Relaxed crystal structures

CoAcO3 (Pm-3m), no spin, relaxed in r2SCAN:
{"group": "Pm-3m", "cell": {"a": 3.863}, "sites": [["Ac", "1a", 0, 0, 0], ["Co", "1b", 0.5, 0.5, 0.5], ["O", "3c", 0, 0.5, 0.5]]}

PdAc2O4 (I4/mmm), relaxed in r2SCAN:
{"group": "I4/mmm", "cell": {"a": 4.145, "c": 13.184}, "sites": [["Ac", "4e", 0, 0, 0.3511], ["Pd", "2a", 0, 0, 0], ["O", "4c", 0, 0.5, 0], ["O", "4d", 0, 0.5, 0.25]]}
